Relaxed structures: P63/mmc Pt2B(0001) on Fm-3m Pt(111)

12 cells of Pt2B(0001) on 13 of Pt(111), with [01-10] along [3-41]; the film is strained by −0.9% and −0.9% in the plane and +1.2% along its normal. The learned potential PET-MAD placed the film on the substrate, for up to three pairs of terminations. DFT then relaxed up to 6 Å on each side of the interface, with the rest of the substrate held and the rest of the film rigid, and the same atoms of each slab alone.

The interface (36 B and 150 Pt atoms), relaxed in r2SCAN+rVV10:
186
Lattice="-2.7828 9.6397 0 -6.9569 -7.2298 0 0 0 40.32" pbc="T T F"
Pt -6.955 -4.012 6.649
Pt -4.172 -4.012 6.649
Pt -8.346 -1.602 6.649
Pt -5.564 -1.602 6.649
Pt -2.781 -1.602 6.649
Pt -6.955 0.808 6.649
Pt -4.172 0.808 6.649
Pt -1.389 0.808 6.649
Pt -8.346 3.218 6.649
Pt -5.564 3.218 6.649
Pt -2.781 3.218 6.649
Pt -4.172 5.628 6.649
Pt -2.781 8.038 6.649
Pt -6.956 -5.623 8.94
Pt -5.565 -3.213 8.94
Pt -6.956 -0.803 8.94
Pt -4.173 -0.803 8.94
Pt -1.391 -0.803 8.94
Pt -8.347 1.607 8.94
Pt -5.565 1.607 8.94
Pt -2.782 1.607 8.94
Pt -6.956 4.017 8.94
Pt -4.173 4.017 8.94
Pt -1.39 4.017 8.94
Pt -5.565 6.427 8.94
Pt -2.782 6.427 8.94
Pt -5.566 -4.82 11.192
Pt -6.957 -2.41 11.192
Pt -4.174 -2.41 11.192
Pt -8.348 0 11.192
Pt -5.566 0 11.192
Pt -2.783 0 11.192
Pt 0 0 11.192
Pt -6.957 2.41 11.192
Pt -4.174 2.41 11.192
Pt -1.391 2.41 11.192
Pt -5.566 4.82 11.192
Pt -2.783 4.82 11.192
Pt -4.174 7.23 11.192
Pt -6.964 -3.997 13.427
Pt -4.174 -3.992 13.42
Pt -8.348 -1.578 13.439
Pt -5.572 -1.573 13.424
Pt -2.784 -1.581 13.428
Pt -6.962 0.839 13.441
Pt -4.179 0.836 13.434
Pt -1.398 0.821 13.441
Pt -8.356 3.234 13.437
Pt -5.563 3.241 13.433
Pt -2.782 3.234 13.439
Pt -4.164 5.646 13.436
Pt -2.782 8.055 13.448
Pt -5.575 -3.167 15.65
Pt -6.98 -5.587 15.694
Pt -1.401 -0.76 15.703
Pt -6.966 -0.74 15.691
Pt -4.184 -0.74 15.672
Pt -8.361 1.658 15.72
Pt -5.571 1.675 15.707
Pt -2.797 1.655 15.713
Pt -6.96 4.062 15.671
Pt -4.165 4.056 15.704
Pt -1.399 4.055 15.691
Pt -5.56 6.471 15.664
Pt -2.775 6.467 15.716
Pt -5.586 -4.753 17.924
Pt -4.177 -2.361 17.909
Pt -6.949 -2.328 17.934
Pt -5.599 4.865 17.936
Pt -2.768 0.028 17.979
Pt -8.342 0.072 18.041
Pt -5.553 0.056 17.962
Pt -0.028 0.054 18.027
Pt -6.996 2.47 17.996
Pt -4.191 2.453 18.03
Pt -1.393 2.489 17.994
Pt -2.79 4.887 18.005
Pt -4.178 7.258 17.978
Pt -1.593 -1.461 20.442
Pt -6.407 -0.183 20.44
Pt -3.658 0.586 20.416
Pt -0.933 1.43 20.422
Pt -8.574 1.811 20.41
Pt -5.807 2.616 20.414
Pt -2.991 3.439 20.382
Pt -5.115 5.378 20.449
Pt -2.27 6.219 20.419
Pt -5.136 -5.003 20.465
Pt -7.14 -2.961 20.453
Pt -4.355 -2.234 20.48
B -6.252 -6.243 21.821
B -7.628 -1.39 21.833
B -4.831 -0.599 21.845
B -2.055 0.194 21.811
B -6.934 1.405 21.811
B -4.144 2.211 21.782
B -1.369 3.018 21.805
B -6.249 4.201 21.839
B -3.454 5.015 21.811
B -2.753 7.829 21.817
B -5.545 -3.418 21.878
B -2.744 -2.623 21.863
Pt -5.074 -5.048 23.219
Pt -7.19 -3.015 23.214
Pt -4.388 -2.202 23.225
Pt -1.593 -1.389 23.211
Pt -6.483 -0.197 23.212
Pt -3.68 0.616 23.199
Pt -0.9 1.402 23.201
Pt -8.549 1.796 23.204
Pt -5.755 2.59 23.199
Pt -2.991 3.407 23.185
Pt -5.07 5.41 23.213
Pt -2.313 6.23 23.203
Pt -6.235 -6.217 25.604
Pt -5.539 -3.406 25.604
Pt -2.757 -2.602 25.604
Pt -7.627 -1.397 25.604
Pt -4.844 -0.594 25.604
Pt -2.061 0.209 25.604
Pt -6.931 1.414 25.604
Pt -4.148 2.218 25.604
Pt -1.365 3.021 25.604
Pt -6.235 4.226 25.604
Pt -3.452 5.029 25.604
Pt -2.757 7.841 25.604
B -5.076 -5.013 27.009
B -7.163 -3.005 27.009
B -4.38 -2.202 27.009
B -1.597 -1.398 27.009
B -6.467 -0.193 27.009
B -3.685 0.61 27.009
B -0.902 1.413 27.009
B -8.554 1.815 27.009
B -5.772 2.618 27.009
B -2.989 3.422 27.009
B -5.076 5.43 27.009
B -2.293 6.233 27.009
Pt -6.235 -6.218 28.412
Pt -5.54 -3.407 28.412
Pt -2.757 -2.603 28.412
Pt -7.627 -1.398 28.412
Pt -4.844 -0.595 28.412
Pt -2.061 0.208 28.412
Pt -6.931 1.413 28.412
Pt -4.148 2.217 28.412
Pt -1.366 3.02 28.412
Pt -6.235 4.225 28.412
Pt -3.453 5.028 28.412
Pt -2.757 7.84 28.412
Pt -5.074 -5.011 30.807
Pt -7.161 -3.002 30.807
Pt -4.378 -2.199 30.807
Pt -1.595 -1.396 30.807
Pt -6.465 -0.191 30.807
Pt -3.682 0.612 30.807
Pt -0.9 1.416 30.807
Pt -8.552 1.817 30.807
Pt -5.769 2.621 30.807
Pt -2.987 3.424 30.807
Pt -5.074 5.432 30.807
Pt -2.291 6.236 30.807
B -6.232 -6.22 32.274
B -5.537 -3.409 32.274
B -2.754 -2.605 32.274
B -7.624 -1.401 32.274
B -4.841 -0.597 32.274
B -2.058 0.206 32.274
B -6.928 1.411 32.274
B -4.145 2.214 32.274
B -1.363 3.018 32.274
B -6.232 4.223 32.274
B -3.45 5.026 32.274
B -2.754 7.838 32.274
Pt -5.077 -5.02 33.639
Pt -7.164 -3.012 33.639
Pt -4.381 -2.208 33.639
Pt -1.598 -1.405 33.639
Pt -6.468 -0.2 33.639
Pt -3.685 0.603 33.639
Pt -0.903 1.406 33.639
Pt -8.555 1.808 33.639
Pt -5.772 2.611 33.639
Pt -2.99 3.415 33.639
Pt -5.077 5.423 33.639
Pt -2.294 6.226 33.639

The strained slab of P63/mmc Pt2B(0001) alone (36 B and 72 Pt atoms), relaxed in r2SCAN+rVV10:
108
Lattice="-2.7828 9.6397 0 -6.9569 -7.2298 0 0 0 26.88" pbc="T T F"
Pt -5.065 -5.027 6.797
Pt -7.152 -3.019 6.797
Pt -4.369 -2.215 6.797
Pt -1.586 -1.411 6.797
Pt -6.456 -0.207 6.797
Pt -3.674 0.597 6.797
Pt -0.891 1.4 6.797
Pt -8.542 1.801 6.797
Pt -5.76 2.605 6.797
Pt -2.978 3.409 6.797
Pt -5.065 5.417 6.797
Pt -2.281 6.22 6.797
B -6.224 -6.23 8.18
B -5.528 -3.418 8.181
B -2.746 -2.615 8.181
B -7.615 -1.41 8.18
B -4.833 -0.606 8.181
B -2.05 0.197 8.181
B -6.919 1.402 8.18
B -4.137 2.205 8.181
B -1.354 3.008 8.18
B -6.224 4.213 8.181
B -3.441 5.017 8.181
B -2.746 7.828 8.18
Pt -5.077 -5.019 9.642
Pt -7.164 -3.01 9.641
Pt -4.382 -2.208 9.642
Pt -1.599 -1.406 9.642
Pt -6.469 -0.199 9.642
Pt -3.685 0.603 9.642
Pt -0.903 1.407 9.642
Pt -8.557 1.809 9.641
Pt -5.773 2.611 9.642
Pt -2.99 3.415 9.641
Pt -5.078 5.422 9.641
Pt -2.295 6.227 9.641
Pt -6.231 -6.225 12.036
Pt -5.535 -3.413 12.036
Pt -2.753 -2.61 12.036
Pt -7.622 -1.405 12.036
Pt -4.84 -0.601 12.036
Pt -2.057 0.202 12.036
Pt -6.927 1.407 12.036
Pt -4.144 2.21 12.036
Pt -1.361 3.014 12.036
Pt -6.231 4.219 12.036
Pt -3.448 5.022 12.036
Pt -2.753 7.833 12.036
B -5.072 -5.021 13.441
B -7.159 -3.012 13.441
B -4.376 -2.209 13.441
B -1.593 -1.406 13.441
B -6.463 -0.201 13.441
B -3.681 0.603 13.441
B -0.898 1.406 13.441
B -8.55 1.808 13.441
B -5.768 2.611 13.441
B -2.985 3.414 13.441
B -5.072 5.423 13.441
B -2.289 6.226 13.441
Pt -6.231 -6.226 14.845
Pt -5.536 -3.414 14.845
Pt -2.753 -2.611 14.845
Pt -7.623 -1.406 14.845
Pt -4.84 -0.602 14.845
Pt -2.057 0.201 14.845
Pt -6.927 1.406 14.845
Pt -4.144 2.209 14.845
Pt -1.362 3.013 14.845
Pt -6.231 4.217 14.845
Pt -3.449 5.021 14.845
Pt -2.753 7.832 14.845
Pt -5.07 -5.018 17.239
Pt -7.157 -3.01 17.239
Pt -4.374 -2.206 17.239
Pt -1.591 -1.403 17.239
Pt -6.461 -0.198 17.239
Pt -3.678 0.605 17.239
Pt -0.896 1.408 17.239
Pt -8.548 1.81 17.239
Pt -5.765 2.613 17.239
Pt -2.983 3.417 17.239
Pt -5.07 5.425 17.239
Pt -2.287 6.228 17.239
B -6.228 -6.228 18.707
B -5.533 -3.416 18.707
B -2.75 -2.613 18.707
B -7.62 -1.408 18.707
B -4.837 -0.605 18.707
B -2.054 0.199 18.707
B -6.924 1.404 18.707
B -4.141 2.207 18.707
B -1.359 3.01 18.707
B -6.228 4.215 18.707
B -3.446 5.019 18.707
B -2.75 7.83 18.707
Pt -5.073 -5.027 20.072
Pt -7.16 -3.019 20.072
Pt -4.377 -2.216 20.072
Pt -1.594 -1.412 20.072
Pt -6.464 -0.207 20.072
Pt -3.681 0.596 20.072
Pt -0.899 1.399 20.072
Pt -8.551 1.801 20.072
Pt -5.768 2.604 20.072
Pt -2.986 3.407 20.072
Pt -5.073 5.416 20.072
Pt -2.29 6.219 20.072
